Relaxed point defects in Ag2SiTe3 (Imm2)

Each is one defect in a periodic cell, named by the atoms that it adds and removes. Nearby atoms may have rearranged, and its site needn't be the most stable one. Unless it was free, the lattice is the bulk crystal's, which may come from another functional.

One Ag vacancy (Ag15Si8Te24), relaxed in r2SCAN+rVV10:
47
Lattice="8.6376 0 -6.3949 0 0 -12.7897 0 13.0073 -25.5794" pbc="T T T"
Te 4.333 10.885 -36.88
Ag 2.173 10.947 -35.176
Ag 6.462 10.91 -35.149
Te 6.502 8.602 -33.634
Ag 4.322 8.514 -31.958
Te 4.305 10.885 -30.486
Te 0 10.916 -30.444
Ag 2.175 10.91 -28.754
Ag 6.465 10.947 -28.781
Si 6.508 6.488 -28.609
Te 6.467 8.602 -27.285
Te 2.136 8.602 -27.24
Ag 4.315 8.514 -25.563
Ag 0 8.46 -25.469
Te 0 10.898 -24.071
Te 0 6.26 -23.788
Te 4.325 6.414 -23.742
Si 2.129 6.488 -22.214
Si 6.493 6.469 -22.145
Te 2.17 8.602 -20.89
Te 2.192 4.398 -20.843
Te 6.762 4.495 -20.672
Ag 4.43 4.312 -19.272
Ag 0 4.381 -19.18
Ag 0 8.616 -19.205
Te 4.318 2.089 -17.603
Te 0 6.515 -17.363
Te 4.313 6.414 -17.347
Ag 6.642 2.145 -16.078
Ag 2.166 2.276 -15.87
Si 2.144 6.469 -15.75
Te 6.446 4.398 -14.448
Te 1.876 4.495 -14.277
Te 2.181 0.024 -14.166
Te 6.501 0.055 -14.176
Ag 4.208 4.312 -12.877
Si 0 0.02 -12.588
Si 4.331 0.012 -12.59
Te 0 2.268 -11.551
Te 4.32 2.089 -11.208
Ag 1.995 2.145 -9.683
Ag 6.471 2.276 -9.475
Te 6.456 0.024 -7.771
Te 2.137 0.055 -7.781
Si 0 0.021 -6.185
Si 4.307 0.012 -6.195
Te 0 2.1 -4.813
